Relaxed structures from a DFT study of these cases:
- a 2-atom Ag cluster on bare α-Al2O3(0001)
- a single Ag adatom on bare α-Al2O3(0001)
- a 3-atom Ag cluster on bare α-Al2O3(0001)
- a 4-atom Ag cluster on bare α-Al2O3(0001)
- a 5-atom Ag cluster on bare α-Al2O3(0001)
- a 6-atom Ag cluster on bare α-Al2O3(0001)

They can include metastable forms and reference structures, such as a clean host or a free molecule. Learned potentials proposed many of the starting structures, and made any amorphous part.

A slab (Ag3Al56O84, net moment 1 μB), relaxed in r2SCAN+rVV10 with the first 35 atoms held:
143
Lattice="12.5758 0 0 -6.2879 10.891 0 0 0 25.3" pbc="T T F"
Al 0.001 0 2
Al 8.085 1.556 2
Al 3.594 3.112 2
Al -0.897 4.668 2
Al 7.187 6.224 2
Al 2.696 7.78 2
Al -1.796 9.336 2
O 11.002 0.59 2.137
O 1.299 1.069 2.137
O 3.871 1.453 2.137
O 6.511 2.146 2.137
O 9.383 2.625 2.137
O -0.621 3.009 2.137
O 2.019 3.702 2.137
O 4.892 4.181 2.137
O 7.464 4.565 2.137
O -2.472 5.258 2.137
O 0.401 5.737 2.137
O 2.972 6.121 2.137
O 5.612 6.814 2.137
O -4.091 7.293 2.137
O -1.519 7.677 2.137
O 1.121 8.369 2.137
O 3.994 8.848 2.137
O 6.565 9.233 2.137
O -3.37 9.925 2.137
O -0.498 10.404 2.137
O 2.074 10.789 2.137
Al 5.39 1.038 3.002
Al 0.899 2.593 3.002
Al 8.984 4.149 3.002
Al 4.492 5.705 3.002
Al 0.001 7.261 3.002
Al -4.49 8.817 3.002
Al 3.594 10.373 3.002
Al 2.698 0.52 3.282
Al 10.78 2.077 3.282
Al 6.287 3.632 3.283
Al 1.799 5.186 3.283
Al -2.693 6.742 3.282
Al 5.389 8.296 3.281
Al 0.898 9.854 3.282
O 4.276 0.057 4.284
O 6.795 0.559 4.284
O 9.595 0.933 4.286
O -0.219 1.617 4.285
O 2.298 2.115 4.281
O 5.103 2.481 4.275
O 7.871 3.176 4.281
O 10.384 3.675 4.282
O 0.608 4.043 4.281
O 3.377 4.729 4.277
O 5.893 5.227 4.274
O 8.695 5.607 4.285
O -1.114 6.286 4.281
O 1.396 6.784 4.274
O 4.204 7.161 4.277
O 6.978 7.846 4.278
O -3.088 8.342 4.284
O -0.286 8.713 4.279
O 2.483 9.397 4.281
O 4.999 9.899 4.286
O -4.778 10.269 4.284
Al 0.005 0.006 5.177
Al 8.084 1.562 5.179
Al 3.598 3.111 5.176
Al -0.898 4.67 5.179
Al 7.179 6.222 5.171
Al 2.69 7.77 5.17
Al -1.789 9.331 5.179
Al 5.39 1.039 5.584
Al 0.902 2.6 5.585
Al 8.981 4.155 5.585
Al 4.487 5.695 5.609
Al 0.004 7.257 5.584
Al -4.486 8.816 5.565
Al 3.59 10.373 5.569
O 4.707 4.062 6.448
O 5.807 6.71 6.438
O 8.384 0.1 6.489
O 11.165 0.46 6.507
O 1.107 0.974 6.476
O 3.881 1.654 6.477
O 6.686 2.034 6.479
O 9.197 2.535 6.475
O -0.612 3.215 6.48
O 2.193 3.589 6.475
O 7.473 4.78 6.474
O -2.299 5.149 6.479
O 0.218 5.642 6.48
O 2.969 6.343 6.452
O 8.298 7.225 6.506
O -1.504 7.885 6.474
O 1.297 8.257 6.473
O 3.815 8.763 6.476
O 6.581 9.434 6.488
O -3.21 9.805 6.496
O -0.682 10.307 6.477
Al 5.381 8.262 7.4
Al 2.703 0.534 7.479
Al 10.776 2.089 7.483
Al 6.266 3.652 7.483
Al 1.823 5.189 7.484
Al -2.689 6.739 7.482
Al 0.904 9.846 7.475
Al 0.005 0.006 7.763
Al 8.073 1.574 7.758
Al 3.603 3.138 7.759
Al -0.888 4.671 7.759
Al 7.158 6.207 7.76
Al 2.706 7.752 7.753
Al -1.779 9.335 7.761
O 6.968 0.447 8.62
O 9.599 1.162 8.623
O -0.398 1.527 8.628
O 2.479 2.013 8.619
O 5.113 2.696 8.626
O 7.677 3.096 8.622
O -2.02 3.571 8.624
O 0.628 4.254 8.626
O 3.219 4.662 8.595
O 6.019 5.131 8.592
O 8.692 5.816 8.623
O -1.293 6.19 8.626
O 1.581 6.67 8.631
O 4.245 7.315 8.574
O 6.779 7.766 8.622
O -2.889 8.219 8.625
Al -4.46 8.819 8.61
O -0.264 8.917 8.624
O 2.307 9.286 8.614
O 5.161 9.766 8.644
O -4.769 10.479 8.621
O -2.191 10.858 8.621
Al 3.575 10.392 8.667
Al 5.393 1.039 8.764
Al 0.904 2.597 8.771
Al 8.979 4.159 8.772
Al 0.007 7.257 8.771
Al 4.484 5.68 9.172
Ag 5.363 8.294 10.544
Ag 4.635 6.033 11.769
Ag 5.319 8.268 13.15

A slab (Ag3Al56O84, net moment 1 μB), relaxed in PBEsol with the first 35 atoms held:
143
Lattice="12.5758 0 0 -6.2879 10.891 0 0 0 25.3" pbc="T T F"
Al 0.001 0 2
Al 8.085 1.556 2
Al 3.594 3.112 2
Al -0.897 4.668 2
Al 7.187 6.224 2
Al 2.696 7.78 2
Al -1.796 9.336 2
O 11.002 0.59 2.137
O 1.299 1.069 2.137
O 3.871 1.453 2.137
O 6.511 2.146 2.137
O 9.383 2.625 2.137
O -0.621 3.009 2.137
O 2.019 3.702 2.137
O 4.892 4.181 2.137
O 7.464 4.565 2.137
O -2.472 5.258 2.137
O 0.401 5.737 2.137
O 2.972 6.121 2.137
O 5.612 6.814 2.137
O -4.091 7.293 2.137
O -1.519 7.677 2.137
O 1.121 8.369 2.137
O 3.994 8.848 2.137
O 6.565 9.233 2.137
O -3.37 9.925 2.137
O -0.498 10.404 2.137
O 2.074 10.789 2.137
Al 5.39 1.038 3.002
Al 0.899 2.593 3.002
Al 8.984 4.149 3.002
Al 4.492 5.705 3.002
Al 0.001 7.261 3.002
Al -4.49 8.817 3.002
Al 3.594 10.373 3.002
Al 2.696 0.517 3.298
Al 10.78 2.077 3.297
Al 6.291 3.625 3.291
Al 1.791 5.187 3.295
Al -2.691 6.741 3.298
Al 5.393 8.303 3.295
Al 0.897 9.856 3.296
O 4.272 0.064 4.293
O 6.788 0.559 4.282
O 9.598 0.929 4.282
O -0.218 1.617 4.296
O 2.289 2.11 4.285
O 5.095 2.503 4.295
O 7.87 3.183 4.277
O 10.389 3.672 4.289
O 0.612 4.046 4.292
O 3.377 4.727 4.29
O 5.891 5.238 4.286
O 8.707 5.605 4.285
O -1.103 6.289 4.287
O 1.42 6.779 4.307
O 4.201 7.159 4.297
O 6.959 7.832 4.311
O -3.093 8.337 4.3
O -0.28 8.707 4.29
O 2.479 9.401 4.287
O 4.997 9.892 4.292
O -4.78 10.263 4.296
Al 8.087 1.562 5.169
Al 3.569 3.095 5.191
Al -0.898 4.673 5.196
Al 7.212 6.21 5.191
Al 2.696 7.806 5.207
Al -1.788 9.332 5.196
Al 6.286 10.889 5.198
Al 4.489 5.705 5.511
Al 5.387 1.033 5.62
Al 0.885 2.59 5.603
Al 8.999 4.145 5.625
Al 0.003 7.256 5.604
Al -4.49 8.818 5.608
Al 3.593 10.384 5.598
O 6.697 2.047 6.445
O 8.368 0.101 6.491
O 11.171 0.477 6.509
O 1.116 0.977 6.509
O 3.872 1.686 6.488
O 9.206 2.507 6.46
O -0.616 3.216 6.508
O 2.181 3.58 6.493
O 4.713 4.143 6.522
O 7.461 4.793 6.456
O -2.282 5.158 6.482
O 0.223 5.644 6.51
O 8.285 7.193 6.51
O -1.503 7.876 6.511
O 1.305 8.246 6.506
O 3.803 8.77 6.499
O 6.575 9.432 6.513
O -3.197 9.818 6.513
O -0.682 10.291 6.476
O 3.046 6.29 6.554
O 5.712 6.653 6.577
Al 6.323 3.614 7.415
Al 2.718 0.527 7.523
Al 10.756 2.094 7.511
Al 1.777 5.167 7.54
Al -2.694 6.723 7.521
Al 5.383 8.319 7.549
Al 0.884 9.875 7.501
Al 8.08 1.568 7.75
Al 0.006 0.013 7.791
Al 3.586 3.098 7.799
Al -0.929 4.664 7.795
Al 7.219 6.199 7.816
Al 2.687 7.807 7.827
Al -1.787 9.358 7.794
Al 4.466 5.737 8.174
O 6.951 0.472 8.616
O 5.139 2.675 8.62
O 7.704 3.122 8.56
O 3.206 4.639 8.619
O 6.032 5.094 8.636
O 4.217 7.378 8.641
O 4.123 0 8.665
O 9.585 1.166 8.663
O -0.422 1.527 8.666
O 2.477 2 8.682
O -2.05 3.564 8.659
O 0.602 4.258 8.674
O 8.719 5.767 8.671
O -1.312 6.186 8.677
O 1.571 6.67 8.659
Al -0.01 7.266 8.74
O 6.793 7.736 8.662
O -2.903 8.224 8.659
O -0.271 8.94 8.667
O 2.275 9.33 8.672
O 5.18 9.797 8.679
Al 3.593 10.392 8.742
O -4.758 10.491 8.667
Al 0.89 2.593 8.761
Al -4.485 8.821 8.754
Al 5.415 1.038 9.137
Al 8.98 4.13 9.162
Ag 6.172 3.799 10.483
Ag 6.539 1.452 11.587
Ag 8.473 3.474 11.726

A slab (Ag3Al56O84, net moment 1 μB), relaxed in rev-vdW-DF2 with the first 35 atoms held:
143
Lattice="12.5758 0 0 -6.2879 10.891 0 0 0 25.3" pbc="T T F"
Al 0.001 0 2
Al 8.085 1.556 2
Al 3.594 3.112 2
Al -0.897 4.668 2
Al 7.187 6.224 2
Al 2.696 7.78 2
Al -1.796 9.336 2
O 11.002 0.59 2.137
O 1.299 1.069 2.137
O 3.871 1.453 2.137
O 6.511 2.146 2.137
O 9.383 2.625 2.137
O -0.621 3.009 2.137
O 2.019 3.702 2.137
O 4.892 4.181 2.137
O 7.464 4.565 2.137
O -2.472 5.258 2.137
O 0.401 5.737 2.137
O 2.972 6.121 2.137
O 5.612 6.814 2.137
O -4.091 7.293 2.137
O -1.519 7.677 2.137
O 1.121 8.369 2.137
O 3.994 8.848 2.137
O 6.565 9.233 2.137
O -3.37 9.925 2.137
O -0.498 10.404 2.137
O 2.074 10.789 2.137
Al 5.39 1.038 3.002
Al 0.899 2.593 3.002
Al 8.984 4.149 3.002
Al 4.492 5.705 3.002
Al 0.001 7.261 3.002
Al -4.49 8.817 3.002
Al 3.594 10.373 3.002
Al 2.696 0.517 3.305
Al 10.78 2.077 3.305
Al 6.291 3.626 3.299
Al 1.792 5.187 3.304
Al -2.691 6.741 3.305
Al 5.393 8.302 3.303
Al 0.898 9.856 3.303
O 4.271 0.063 4.302
O 6.789 0.559 4.291
O 9.598 0.931 4.292
O -0.218 1.617 4.305
O 2.293 2.11 4.295
O 5.095 2.503 4.304
O 7.869 3.18 4.287
O 10.39 3.672 4.298
O 0.613 4.047 4.301
O 3.377 4.728 4.301
O 5.892 5.236 4.298
O 8.706 5.605 4.294
O -1.105 6.288 4.298
O 1.42 6.779 4.317
O 4.202 7.159 4.308
O 6.958 7.832 4.319
O -3.093 8.336 4.307
O -0.281 8.709 4.3
O 2.478 9.401 4.296
O 4.997 9.892 4.301
O -4.78 10.264 4.304
Al 8.086 1.561 5.181
Al 3.571 3.096 5.203
Al -0.897 4.672 5.206
Al 7.211 6.21 5.203
Al 2.696 7.806 5.217
Al -1.791 9.332 5.206
Al 6.287 10.889 5.208
Al 4.489 5.706 5.537
Al 5.387 1.032 5.634
Al 0.887 2.59 5.622
Al 8.999 4.145 5.638
Al 0.002 7.257 5.624
Al -4.491 8.818 5.628
Al 3.594 10.384 5.618
O 8.365 0.103 6.507
O 11.174 0.483 6.524
O 1.119 0.972 6.525
O 3.873 1.681 6.509
O 6.694 2.047 6.466
O 9.206 2.509 6.483
O -0.618 3.216 6.522
O 2.186 3.583 6.51
O 4.716 4.135 6.542
O 7.462 4.789 6.477
O -2.285 5.159 6.501
O 0.224 5.639 6.524
O 8.288 7.19 6.526
O -1.51 7.877 6.526
O 1.306 8.252 6.522
O 3.805 8.767 6.514
O 6.569 9.434 6.527
O -3.196 9.819 6.527
O -0.682 10.293 6.496
O 3.038 6.292 6.575
O 5.719 6.661 6.596
Al 6.323 3.612 7.437
Al 2.715 0.523 7.538
Al 10.76 2.092 7.526
Al -2.694 6.726 7.536
Al 0.885 9.876 7.516
Al 1.775 5.167 7.551
Al 5.383 8.324 7.56
Al 0.006 0.014 7.81
Al 8.08 1.567 7.773
Al 3.586 3.094 7.82
Al -0.926 4.664 7.813
Al 7.222 6.204 7.835
Al 2.683 7.812 7.843
Al -1.791 9.354 7.813
Al 4.465 5.74 8.254
O 6.947 0.473 8.641
O 7.705 3.12 8.595
O 9.585 1.161 8.692
O -0.414 1.528 8.695
O 2.473 2 8.709
O 5.137 2.67 8.653
O -2.048 3.565 8.68
O 0.602 4.254 8.701
O 3.202 4.634 8.651
O 6.037 5.098 8.667
O 8.72 5.766 8.695
O -1.306 6.188 8.701
O 1.568 6.674 8.685
O 4.213 7.388 8.671
O 6.796 7.739 8.691
O -2.908 8.226 8.689
O -0.273 8.934 8.693
O 2.278 9.333 8.7
O 5.176 9.803 8.704
O -4.761 10.484 8.695
O -2.167 10.886 8.69
Al -0.009 7.266 8.848
Al 3.593 10.392 8.848
Al 0.89 2.594 8.865
Al -4.486 8.82 8.859
Al 5.41 1.032 9.165
Al 8.985 4.13 9.188
Ag 6.153 3.813 10.562
Ag 6.562 1.401 11.62
Ag 8.527 3.484 11.77

A slab (Ag3Al56O84, net moment 1 μB), relaxed in PBEsol with the first 35 atoms held:
143
Lattice="12.5758 0 0 -6.2879 10.891 0 0 0 25.3" pbc="T T F"
Al 0.001 0 2
Al 8.085 1.556 2
Al 3.594 3.112 2
Al -0.897 4.668 2
Al 7.187 6.224 2
Al 2.696 7.78 2
Al -1.796 9.336 2
O 11.002 0.59 2.137
O 1.299 1.069 2.137
O 3.871 1.453 2.137
O 6.511 2.146 2.137
O 9.383 2.625 2.137
O -0.621 3.009 2.137
O 2.019 3.702 2.137
O 4.892 4.181 2.137
O 7.464 4.565 2.137
O -2.472 5.258 2.137
O 0.401 5.737 2.137
O 2.972 6.121 2.137
O 5.612 6.814 2.137
O -4.091 7.293 2.137
O -1.519 7.677 2.137
O 1.121 8.369 2.137
O 3.994 8.848 2.137
O 6.565 9.233 2.137
O -3.37 9.925 2.137
O -0.498 10.404 2.137
O 2.074 10.789 2.137
Al 5.39 1.038 3.002
Al 0.899 2.593 3.002
Al 8.984 4.149 3.002
Al 4.492 5.705 3.002
Al 0.001 7.261 3.002
Al -4.49 8.817 3.002
Al 3.594 10.373 3.002
Al 2.698 0.516 3.297
Al 10.781 2.078 3.294
Al 6.289 3.632 3.296
Al 1.795 5.185 3.297
Al -2.694 6.745 3.297
Al 5.395 8.294 3.293
Al 0.893 9.855 3.295
O 4.288 0.068 4.285
O 6.808 0.559 4.304
O 9.591 0.934 4.295
O -0.229 1.608 4.306
O 2.296 2.113 4.292
O 5.108 2.491 4.293
O 7.867 3.18 4.287
O 10.384 3.668 4.29
O 0.608 4.04 4.293
O 3.376 4.734 4.296
O 5.89 5.231 4.289
O 8.7 5.597 4.283
O -1.113 6.285 4.292
O 1.4 6.776 4.293
O 4.197 7.168 4.302
O 6.967 7.844 4.284
O -3.086 8.337 4.287
O -0.283 8.713 4.291
O 2.48 9.395 4.292
O 4.99 9.902 4.286
O -4.769 10.27 4.281
Al 8.088 1.582 5.204
Al 3.592 3.107 5.191
Al -0.902 4.665 5.194
Al 7.195 6.227 5.183
Al 2.675 7.771 5.2
Al -1.795 9.34 5.193
Al -6.266 10.875 5.19
Al 3.591 10.373 5.521
Al 5.393 1.032 5.604
Al 0.892 2.59 5.604
Al 8.983 4.161 5.603
Al 4.494 5.704 5.594
Al -0.012 7.258 5.603
Al -4.475 8.814 5.63
O 8.428 0.071 6.549
O 1.097 0.967 6.497
O 3.881 1.658 6.499
O 6.695 2.027 6.502
O 9.192 2.543 6.494
O -0.618 3.21 6.505
O 2.189 3.589 6.497
O 4.707 4.093 6.5
O 7.469 4.774 6.494
O -2.3 5.149 6.503
O 0.217 5.64 6.501
O 3 6.341 6.523
O 5.778 6.707 6.49
O 8.299 7.174 6.465
O -1.512 7.883 6.5
O 1.291 8.244 6.493
O 3.815 8.802 6.53
O 6.561 9.456 6.451
O -3.173 9.829 6.467
O -0.672 10.31 6.503
O 11.105 0.433 6.569
Al 5.441 8.303 7.447
Al 2.689 0.487 7.514
Al 10.772 2.094 7.54
Al 6.291 3.644 7.502
Al 1.789 5.182 7.51
Al -2.714 6.766 7.515
Al 0.875 9.841 7.535
Al 8.079 1.58 7.82
Al 3.587 3.101 7.78
Al -0.905 4.679 7.787
Al 7.204 6.249 7.778
Al 2.682 7.781 7.813
Al -1.83 9.33 7.792
Al -6.251 10.868 7.811
Al 3.573 10.405 8.215
O 9.606 1.159 8.641
O 6.083 5.131 8.649
O 6.816 7.795 8.602
O -2.954 8.233 8.637
O 2.298 9.317 8.626
O 5.142 9.765 8.633
O -4.748 10.43 8.638
O 6.96 0.451 8.658
O -0.398 1.511 8.657
O 2.475 1.988 8.655
O 5.114 2.715 8.654
O 7.669 3.1 8.672
O -2.01 3.569 8.677
O 0.617 4.259 8.66
O 3.179 4.626 8.657
Al 4.492 5.69 8.737
O 8.704 5.825 8.668
O -1.314 6.194 8.664
O 1.575 6.663 8.674
O 4.236 7.376 8.681
O -0.295 8.926 8.669
O -2.206 10.857 8.666
Al 5.381 1.044 8.768
Al 0.897 2.591 8.774
Al 8.983 4.162 8.787
Al -0.009 7.263 8.783
Al -4.474 8.817 9.24
Ag 5.355 8.527 10.567
Ag -4.878 8.74 11.805
Ag 5.461 8.017 13.115

A slab (Ag3Al56O84, net moment 1 μB), relaxed in rev-vdW-DF2 with the first 35 atoms held:
143
Lattice="12.5758 0 0 -6.2879 10.891 0 0 0 25.3" pbc="T T F"
Al 0.001 0 2
Al 8.085 1.556 2
Al 3.594 3.112 2
Al -0.897 4.668 2
Al 7.187 6.224 2
Al 2.696 7.78 2
Al -1.796 9.336 2
O 11.002 0.59 2.137
O 1.299 1.069 2.137
O 3.871 1.453 2.137
O 6.511 2.146 2.137
O 9.383 2.625 2.137
O -0.621 3.009 2.137
O 2.019 3.702 2.137
O 4.892 4.181 2.137
O 7.464 4.565 2.137
O -2.472 5.258 2.137
O 0.401 5.737 2.137
O 2.972 6.121 2.137
O 5.612 6.814 2.137
O -4.091 7.293 2.137
O -1.519 7.677 2.137
O 1.121 8.369 2.137
O 3.994 8.848 2.137
O 6.565 9.233 2.137
O -3.37 9.925 2.137
O -0.498 10.404 2.137
O 2.074 10.789 2.137
Al 5.39 1.038 3.002
Al 0.899 2.593 3.002
Al 8.984 4.149 3.002
Al 4.492 5.705 3.002
Al 0.001 7.261 3.002
Al -4.49 8.817 3.002
Al 3.594 10.373 3.002
Al 2.698 0.517 3.304
Al 10.781 2.078 3.302
Al 6.289 3.632 3.304
Al 1.795 5.185 3.304
Al -2.694 6.744 3.304
Al 5.394 8.294 3.301
Al 0.894 9.855 3.303
O 4.286 0.067 4.295
O 6.808 0.558 4.313
O 9.592 0.935 4.306
O -0.229 1.609 4.315
O 2.296 2.112 4.301
O 5.107 2.492 4.302
O 7.867 3.179 4.296
O 10.385 3.669 4.299
O 0.608 4.041 4.301
O 3.375 4.732 4.304
O 5.89 5.229 4.298
O 8.7 5.599 4.294
O -1.114 6.285 4.301
O 1.402 6.777 4.3
O 4.198 7.168 4.311
O 6.967 7.843 4.293
O -3.086 8.337 4.297
O -0.282 8.714 4.299
O 2.48 9.396 4.303
O 4.992 9.901 4.298
O -4.77 10.271 4.291
Al 8.087 1.581 5.214
Al 3.592 3.107 5.202
Al -0.902 4.666 5.204
Al 7.194 6.226 5.194
Al 2.676 7.771 5.21
Al -1.794 9.338 5.203
Al -6.265 10.877 5.202
Al 3.592 10.373 5.546
Al 5.392 1.033 5.623
Al 0.892 2.591 5.623
Al 8.983 4.161 5.622
Al 4.492 5.703 5.613
Al -0.01 7.258 5.621
Al -4.474 8.813 5.642
O 1.1 0.967 6.514
O 3.876 1.657 6.516
O 6.695 2.033 6.518
O 9.194 2.54 6.509
O -0.622 3.211 6.521
O 2.191 3.592 6.514
O 4.708 4.088 6.517
O 7.466 4.775 6.511
O -2.298 5.154 6.52
O 0.221 5.636 6.517
O 2.992 6.338 6.536
O 5.78 6.708 6.506
O 8.303 7.175 6.485
O -1.513 7.883 6.515
O 1.294 8.248 6.509
O 3.818 8.793 6.549
O 6.562 9.453 6.47
O -3.176 9.83 6.486
O -0.672 10.306 6.518
O 8.421 0.072 6.57
O 11.113 0.44 6.588
Al 2.69 0.49 7.53
Al 6.289 3.646 7.518
Al 1.79 5.18 7.525
Al -2.709 6.765 7.531
Al 5.44 8.299 7.462
Al 0.874 9.84 7.547
Al 10.773 2.097 7.553
Al 8.075 1.585 7.836
Al 3.587 3.1 7.8
Al -0.903 4.679 7.806
Al 7.203 6.248 7.799
Al 2.681 7.775 7.828
Al -1.827 9.33 7.809
Al -6.248 10.871 7.829
Al 3.571 10.407 8.298
O 6.817 7.794 8.632
O 6.958 0.454 8.683
O 9.602 1.169 8.672
O -0.395 1.512 8.686
O 2.472 1.992 8.685
O 5.113 2.709 8.683
O 7.672 3.104 8.699
O -2.014 3.575 8.702
O 0.617 4.252 8.688
O 3.183 4.626 8.686
O 6.079 5.134 8.679
O 8.704 5.821 8.696
O -1.307 6.195 8.693
O 1.571 6.664 8.702
O 4.232 7.368 8.706
O -2.949 8.233 8.662
O -0.295 8.921 8.694
O 2.295 9.309 8.656
O 5.147 9.765 8.662
O -4.747 10.43 8.666
O -2.2 10.859 8.693
Al 4.491 5.687 8.843
Al 5.383 1.043 8.865
Al 0.897 2.59 8.87
Al 8.983 4.163 8.881
Al -0.008 7.263 8.88
Al -4.469 8.816 9.254
Ag 5.319 8.528 10.636
Ag -4.839 8.731 11.838
Ag 5.486 7.91 13.194

A slab (Ag4Al56O84), relaxed in r2SCAN+rVV10 with the first 35 atoms held:
144
Lattice="12.5758 0 0 -6.2879 10.891 0 0 0 25.3" pbc="T T F"
Al 0.001 0 2
Al 8.085 1.556 2
Al 3.594 3.112 2
Al -0.897 4.668 2
Al 7.187 6.224 2
Al 2.696 7.78 2
Al -1.796 9.336 2
O 11.002 0.59 2.137
O 1.299 1.069 2.137
O 3.871 1.453 2.137
O 6.511 2.146 2.137
O 9.383 2.625 2.137
O -0.621 3.009 2.137
O 2.019 3.702 2.137
O 4.892 4.181 2.137
O 7.464 4.565 2.137
O -2.472 5.258 2.137
O 0.401 5.737 2.137
O 2.972 6.121 2.137
O 5.612 6.814 2.137
O -4.091 7.293 2.137
O -1.519 7.677 2.137
O 1.121 8.369 2.137
O 3.994 8.848 2.137
O 6.565 9.233 2.137
O -3.37 9.925 2.137
O -0.498 10.404 2.137
O 2.074 10.789 2.137
Al 5.39 1.038 3.002
Al 0.899 2.593 3.002
Al 8.984 4.149 3.002
Al 4.492 5.705 3.002
Al 0.001 7.261 3.002
Al -4.49 8.817 3.002
Al 3.594 10.373 3.002
Al 2.695 0.518 3.283
Al 10.783 2.067 3.278
Al 6.282 3.632 3.277
Al 1.8 5.188 3.284
Al -2.691 6.748 3.281
Al 5.388 8.303 3.285
Al 0.9 9.851 3.282
O 4.274 0.06 4.283
O 6.78 0.557 4.266
O 9.589 0.952 4.282
O -0.208 1.625 4.274
O 2.305 2.118 4.281
O 5.101 2.491 4.277
O 7.874 3.169 4.273
O 10.391 3.685 4.282
O 0.62 4.045 4.28
O 3.387 4.727 4.281
O 5.911 5.227 4.297
O 8.69 5.6 4.284
O -1.127 6.269 4.302
O 1.397 6.781 4.285
O 4.208 7.148 4.279
O 6.969 7.845 4.281
O -3.091 8.34 4.28
O -0.296 8.704 4.282
O 2.478 9.399 4.276
O 4.994 9.901 4.275
O -4.779 10.271 4.282
Al -0.004 0.005 5.182
Al 8.061 1.533 5.164
Al 3.596 3.11 5.179
Al -0.865 4.651 5.192
Al 7.187 6.253 5.196
Al 2.697 7.782 5.184
Al -1.8 9.333 5.185
Al 8.98 4.145 5.473
Al 5.381 1.025 5.586
Al 0.911 2.586 5.587
Al 4.492 5.711 5.587
Al -0.004 7.264 5.595
Al -4.497 8.831 5.593
Al 3.598 10.371 5.622
O 8.354 0.135 6.438
O 11.199 0.501 6.44
O 3.811 8.728 6.444
O 1.119 0.982 6.488
O 3.884 1.666 6.482
O 6.681 2.028 6.451
O 9.208 2.611 6.511
O -0.599 3.222 6.479
O 2.199 3.591 6.484
O 4.718 4.089 6.485
O 7.534 4.736 6.518
O 0.19 5.634 6.488
O 2.985 6.321 6.481
O 5.797 6.679 6.505
O 8.29 7.211 6.477
O -1.52 7.878 6.492
O 1.291 8.257 6.48
O 6.571 9.445 6.481
O -3.196 9.817 6.483
O -0.68 10.305 6.482
O -2.386 5.09 6.568
Al 2.688 0.517 7.481
Al 10.805 2.038 7.471
Al 6.275 3.605 7.453
Al 1.808 5.198 7.482
Al -2.708 6.779 7.531
Al 5.363 8.338 7.503
Al 0.93 9.857 7.498
Al 8.093 1.513 7.749
Al 3.597 3.109 7.763
Al -0.876 4.657 7.812
Al 7.18 6.257 7.803
Al 2.707 7.824 7.771
Al -1.787 9.346 7.764
Al 6.252 10.881 7.774
Al 9.011 4.181 8.056
O 9.624 1.079 8.55
O 7.717 3.1 8.527
O 6.961 0.457 8.632
O -0.395 1.531 8.64
O 2.49 2.001 8.636
O 5.127 2.693 8.635
O 10.533 3.533 8.614
O 0.643 4.246 8.647
O 3.202 4.633 8.628
O 8.706 5.797 8.596
O -1.283 6.203 8.63
O 1.585 6.682 8.619
O 4.217 7.366 8.63
O -2.923 8.255 8.646
O -0.27 8.929 8.635
O 2.335 9.352 8.594
O 5.108 9.805 8.597
O -4.782 10.489 8.629
O -2.198 10.865 8.632
O 6.073 5.1 8.66
O 6.777 7.774 8.651
Al 5.389 1.032 8.825
Al 0.916 2.584 8.783
Al 4.491 5.711 8.767
Al 0.014 7.274 8.799
Al -4.5 8.839 8.822
Al 3.594 10.369 9.268
Ag 9.705 2.316 10.63
Ag 7.244 3.69 10.735
Ag 3.469 10.74 11.776
Ag 8.073 2.171 12.7
